Relaxed structures: Ccce AuSn4(001) on P21/c As2Se3(010)

4 cells of AuSn4(001) on 3 of As2Se3(010), with [010] along [101]; the film is strained by +2.8% and −1.2% in the plane and −0.7% along its normal. The learned potential PET-MAD placed the film on the substrate, for up to three pairs of terminations. DFT then relaxed up to 6 Å on each side of the interface, with the rest of the substrate held and the rest of the film rigid, and the same atoms of each slab alone.

The interface (60 As, 16 Au, 90 Se and 64 Sn atoms), relaxed in r2SCAN+rVV10:
230
Lattice="-0.1093 12.1222 0 -12.9189 0 0 0 0 50.4" pbc="T T F"
Se -10.605 10.37 6.757
Se -6.299 10.37 6.757
Se -1.993 10.37 6.757
Se -10.54 4.961 6.913
Se -6.233 4.961 6.913
Se -1.927 4.961 6.913
As -9.066 12.05 7.607
As -4.759 12.05 7.607
As -0.453 12.05 7.607
As -8.979 3.297 7.749
As -4.673 3.297 7.749
As -0.366 3.297 7.749
Se -12.588 7.639 7.806
Se -8.281 7.639 7.806
Se -3.975 7.639 7.806
Se -10.387 1.573 8.746
Se -6.081 1.573 8.746
Se -1.774 1.573 8.746
As -11.174 9.346 8.841
As -6.867 9.346 8.841
As -2.561 9.346 8.841
As -11.174 6.024 8.959
As -6.868 6.024 8.959
As -2.561 6.024 8.959
Se -12.748 11.004 9.665
Se -8.441 11.004 9.665
Se -4.135 11.004 9.665
Se -12.702 4.325 9.842
Se -8.396 4.325 9.842
Se -4.09 4.325 9.842
Se -8.796 7.921 11.742
Se -4.489 7.921 11.742
Se -0.183 7.921 11.742
Se -8.742 1.185 12.026
Se -4.435 1.185 12.026
Se -0.129 1.185 12.026
As -10.304 6.195 12.589
As -5.997 6.195 12.589
As -1.691 6.195 12.589
As -10.311 2.859 12.807
As -6.005 2.859 12.807
As -1.698 2.859 12.807
Se -11.113 10.65 12.854
Se -6.807 10.65 12.854
Se -2.501 10.65 12.854
Se -8.906 4.589 13.814
Se -4.599 4.589 13.814
Se -0.293 4.589 13.814
As -12.519 8.92 13.861
As -8.212 8.92 13.861
As -3.906 8.92 13.861
As -12.402 0.134 14.079
As -8.096 0.134 14.079
As -3.79 0.134 14.079
Se -10.949 7.246 14.642
Se -6.643 7.246 14.642
Se -2.337 7.246 14.642
Se -10.894 1.86 14.926
Se -6.588 1.86 14.926
Se -2.281 1.86 14.926
Se -10.747 10.262 16.733
Se -6.441 10.262 16.733
Se -2.134 10.262 16.733
Se -10.692 4.877 17.017
Se -6.385 4.877 17.017
Se -2.079 4.877 17.017
As -9.239 11.988 17.58
As -4.932 11.988 17.58
As -0.626 11.988 17.58
As -9.122 3.203 17.798
As -4.816 3.203 17.798
As -0.51 3.203 17.798
Se -12.735 7.533 17.845
Se -8.429 7.533 17.845
Se -4.123 7.533 17.845
Se -10.527 1.472 18.805
Se -6.221 1.472 18.805
Se -1.915 1.472 18.805
As -11.33 9.264 18.851
As -7.024 9.264 18.851
As -2.717 9.264 18.851
As -11.337 5.927 19.07
As -7.031 5.927 19.07
As -2.725 5.927 19.07
Se -12.899 10.938 19.633
Se -8.593 10.938 19.633
Se -4.287 10.938 19.633
Se -12.845 4.201 19.917
Se -8.539 4.201 19.917
Se -4.233 4.201 19.917
Se -8.796 7.921 21.723
Se -4.489 7.921 21.723
Se -0.183 7.921 21.723
Se -8.742 1.185 22.008
Se -4.435 1.185 22.008
Se -0.129 1.185 22.008
As -10.304 6.195 22.571
As -5.997 6.195 22.571
As -1.691 6.195 22.571
As -10.311 2.859 22.789
As -6.005 2.859 22.789
As -1.698 2.859 22.789
Se -11.113 10.65 22.836
Se -6.807 10.65 22.836
Se -2.501 10.65 22.836
Se -8.906 4.589 23.796
Se -4.599 4.589 23.796
Se -0.293 4.589 23.796
As -12.519 8.92 23.842
As -8.212 8.92 23.842
As -3.906 8.92 23.842
As -12.402 0.134 24.061
As -8.096 0.134 24.061
As -3.79 0.134 24.061
Se -10.949 7.246 24.623
Se -6.643 7.246 24.623
Se -2.337 7.246 24.623
Se -10.894 1.86 24.908
Se -6.588 1.86 24.908
Se -2.281 1.86 24.908
Se -10.699 10.356 26.673
Se -6.212 10.255 26.799
Se -10.608 4.893 26.944
Se -1.96 10.293 26.896
Se -6.196 4.938 26.979
Se -1.89 4.923 27.117
As -9.208 12.045 27.348
As -4.752 12.018 27.593
As -9.002 3.249 27.691
As -4.697 3.202 27.67
As -0.425 11.972 27.663
As -0.353 3.208 27.817
Se -8.251 7.582 27.938
Se -3.945 7.553 28.021
Se -12.61 7.591 28.052
Se -10.362 1.514 28.732
Se -6.114 1.507 28.711
Se -1.75 1.5 28.849
As -6.839 9.301 28.939
As -11.112 9.279 29
As -11.14 5.926 29.051
As -6.846 5.932 29.067
As -2.623 9.305 29.097
As -2.56 5.901 29.215
Se -8.468 10.993 29.529
Se -8.422 4.238 29.834
Se -12.642 10.994 29.8
Se -4.206 11.024 29.758
Se -4.066 4.084 29.889
Se -12.636 4.219 30.018
Sn -10.679 8.288 31.925
Sn -4 8.491 31.943
Sn -1.136 1.862 32.058
Sn -7.451 2.03 32.133
Sn -1.772 10.971 32.23
Sn -8.057 11.21 32.312
Sn -11.2 5.34 32.386
Sn -4.656 5.523 32.395
Au -2.882 3.56 33.297
Au -6.12 9.578 33.31
Au -9.367 3.533 33.359
Au -12.628 9.548 33.37
Sn -11.601 1.953 33.819
Sn -5.08 2.013 33.894
Sn -8.396 8.035 33.88
Sn -7.171 5.131 34.014
Sn -0.705 5.072 34.038
Sn -1.906 7.929 34.04
Sn -10.478 11.191 34.069
Sn -4.046 11.244 34.201
Sn -1.714 1.798 35.248
Sn -11.431 7.838 35.211
Sn -4.988 7.858 35.176
Sn -8.159 1.775 35.251
Sn -0.849 11.152 35.334
Sn -10.42 5.084 35.425
Sn -3.948 5.089 35.403
Sn -7.263 11.121 35.386
Au -12.508 3.387 36.223
Au -6.056 3.418 36.228
Au -2.883 9.444 36.305
Au -9.344 9.451 36.263
Sn -10.346 1.83 37.337
Sn -3.887 1.83 37.337
Sn -8.173 5.021 37.33
Sn -1.714 5.021 37.33
Sn -7.171 7.891 37.337
Sn -0.712 7.891 37.337
Sn -11.458 11.082 37.33
Sn -4.998 11.082 37.33
Sn -7.112 1.829 38.416
Sn -0.653 1.829 38.416
Sn -11.402 5.021 38.416
Sn -4.942 5.021 38.416
Sn -10.396 7.89 38.416
Sn -3.937 7.89 38.416
Sn -8.227 11.082 38.416
Sn -1.767 11.082 38.416
Au -9.26 3.426 39.479
Au -2.801 3.426 39.479
Au -12.545 9.487 39.479
Au -6.085 9.487 39.479
Sn -11.309 1.784 40.507
Sn -4.849 1.784 40.507
Sn -7.214 5.073 40.491
Sn -0.754 5.073 40.491
Sn -8.134 7.846 40.507
Sn -1.674 7.846 40.507
Sn -10.498 11.134 40.491
Sn -4.039 11.134 40.491
Sn -8.218 1.82 41.736
Sn -1.759 1.82 41.736
Sn -10.321 5.048 41.724
Sn -3.862 5.048 41.724
Sn -11.503 7.881 41.736
Sn -5.043 7.881 41.736
Sn -7.146 11.109 41.724
Sn -0.687 11.109 41.724
Au -12.499 3.437 42.428
Au -6.04 3.437 42.428
Au -9.324 9.498 42.428
Au -2.865 9.498 42.428
Sn -10.527 1.959 43.617
Sn -4.067 1.959 43.617
Sn -8.013 4.923 43.6
Sn -1.554 4.923 43.6
Sn -7.352 8.02 43.617
Sn -0.892 8.02 43.617
Sn -11.298 10.984 43.6
Sn -4.838 10.984 43.6

The strained slab of Ccce AuSn4(001) alone (16 Au and 64 Sn atoms), relaxed in r2SCAN+rVV10:
80
Lattice="-0.1093 12.1222 0 -12.9189 0 0 0 0 25.6" pbc="T T F"
Sn -5.17 3.949 6.888
Sn -3.839 8.792 6.981
Sn -7.421 1.885 7.125
Sn -10.419 8.36 7.109
Sn -1.617 10.863 7.095
Sn -8.09 10.9 7.168
Sn -1.05 1.732 7.26
Sn -11.074 5.321 7.46
Au -2.914 3.377 8.348
Au -9.276 3.474 8.364
Au -12.555 9.5 8.377
Au -6.067 9.524 8.379
Sn -11.531 1.908 8.959
Sn -6.992 4.977 9.025
Sn -0.695 4.959 9.066
Sn -1.882 7.883 9.093
Sn -10.356 11.147 9.148
Sn -5.121 1.783 9.154
Sn -8.233 7.883 9.151
Sn -3.846 11.105 9.17
Sn -11.38 7.812 10.237
Sn -4.934 7.824 10.246
Sn -1.655 1.735 10.336
Sn -8.131 1.812 10.303
Sn -3.958 5.051 10.266
Sn -7.319 11.138 10.306
Sn -0.832 11.085 10.317
Sn -10.387 5.045 10.433
Au -12.503 3.396 11.303
Au -6.051 3.439 11.369
Au -2.863 9.422 11.387
Au -9.335 9.46 11.378
Sn -10.354 1.81 12.39
Sn -3.894 1.81 12.39
Sn -8.181 5 12.382
Sn -1.721 5 12.382
Sn -7.179 7.871 12.39
Sn -0.719 7.871 12.39
Sn -11.465 11.062 12.382
Sn -5.006 11.062 12.382
Sn -7.12 1.809 13.469
Sn -0.66 1.809 13.469
Sn -11.409 5.001 13.468
Sn -4.95 5.001 13.468
Sn -10.404 7.87 13.469
Sn -3.945 7.87 13.469
Sn -8.234 11.062 13.468
Sn -1.775 11.062 13.468
Au -9.268 3.406 14.531
Au -2.809 3.406 14.531
Au -12.552 9.467 14.531
Au -6.093 9.467 14.531
Sn -7.221 5.053 15.543
Sn -0.762 5.053 15.543
Sn -10.506 11.114 15.543
Sn -4.046 11.114 15.543
Sn -11.316 1.764 15.559
Sn -4.857 1.764 15.559
Sn -8.141 7.825 15.559
Sn -1.682 7.825 15.559
Sn -8.226 1.799 16.789
Sn -1.767 1.799 16.789
Sn -10.329 5.027 16.777
Sn -3.869 5.027 16.777
Sn -11.51 7.86 16.789
Sn -5.051 7.86 16.789
Sn -7.154 11.088 16.777
Sn -0.694 11.088 16.777
Au -12.507 3.416 17.481
Au -6.047 3.416 17.481
Au -9.332 9.477 17.481
Au -2.872 9.477 17.481
Sn -10.534 1.939 18.669
Sn -4.075 1.939 18.669
Sn -8.021 4.902 18.653
Sn -1.561 4.902 18.653
Sn -7.359 8 18.669
Sn -0.9 8 18.669
Sn -11.305 10.963 18.653
Sn -4.846 10.963 18.653
